Computed properties of TiCoAg (I4mm)

This crystal was modelled from TiNiAg (I4mm; itself a constructed crystal) by replacing Ni by Co.

How was it computed?
Our DFT code relaxed the cell in r2SCAN, with our DFT code's soft PAW datasets, plane waves to 500 eV, Gaussian smearing of 0.1 eV. That geometry also served for RPA@r2SCAN (VASP). A copy was also relaxed with PBEsol (our DFT code).

Computing times, on virtual CPUs of a shared AMD EPYC server
Method | k-points | One run
r2SCAN (our DFT code) | 11×11×11 | 28 s on 1 CPU
PBEsol (our DFT code) | 11×11×11 | 21 s on 1 CPU
r2SCAN+SOC (VASP) | 11×11×11 | not given
SCAN+rVV10 (VASP) | 11×11×11 | not given
LAK (VASP) | 11×11×11 | not given
HSE06 (our DFT code) | 9×9×9 | 64 s on 2 CPUs
HSE12s (our DFT code) | 9×9×9 | 69 s on 2 CPUs
RPA@r2SCAN (VASP) | n/a | not given
One run is the wall time to compute the 3-atom cell from scratch, at fixed geometry with those k-points, plus any analysis of its bands, orbitals and charges, which differs between methods. The RPA's time for a cell covers about twenty starts of its program, on the primitive cell and several k-meshes, which count as one run.

The properties listed below are for a state with no moment on Co. The RPA's numerical error is about 5 meV per atom in a crystal with a clear gap and 15 in one without, or at times three times that, so it doesn't resolve smaller differences. Its formation energies count from magnetic elements whose own energies can be 0.1 to 0.2 eV per atom off. The density of states is a broadened average over interpolated bands, and can be 20% or more from the value at the Fermi level itself.

Where are the atoms?
Tetragonal, I4mm (No. 107), with a = 3.056 Å, c = 9.254 Å
Ti 2a (0, 0, 0.008)
Co 2a (0, 0, 0.625)
Ag 2a (0, 0, 0.312)

What does the calculation predict?
Formation energy (eV/atom): r2SCAN gives 0.011, PBEsol gives −0.107, RPA@r2SCAN gives −0.006
Volume per atom (Å³): r2SCAN gives 14.41, PBEsol gives 14.10
Bulk modulus (GPa): PBEsol gives 155
Density of states at E_F (states/eV per atom): r2SCAN gives 0.53, PBEsol gives 0.64
Shear modulus (GPa): PBEsol gives 39
Highest phonon at Γ (cm⁻¹): r2SCAN gives 269, PBEsol gives 274

It has no band gap in r2SCAN, and the states at the Fermi level are mainly Co d and Ti d. The hybrid HSE12s in our DFT code disagrees on the shear modulus, giving 75 GPa. The hybrid HSE06 in our DFT code disagrees on the shear modulus, giving 65 GPa. The force field EAM has no result, as it relaxes the parent to another structure.

What is known of its stability?
At 0 K, r2SCAN finds no imaginary vibration at the zone centre.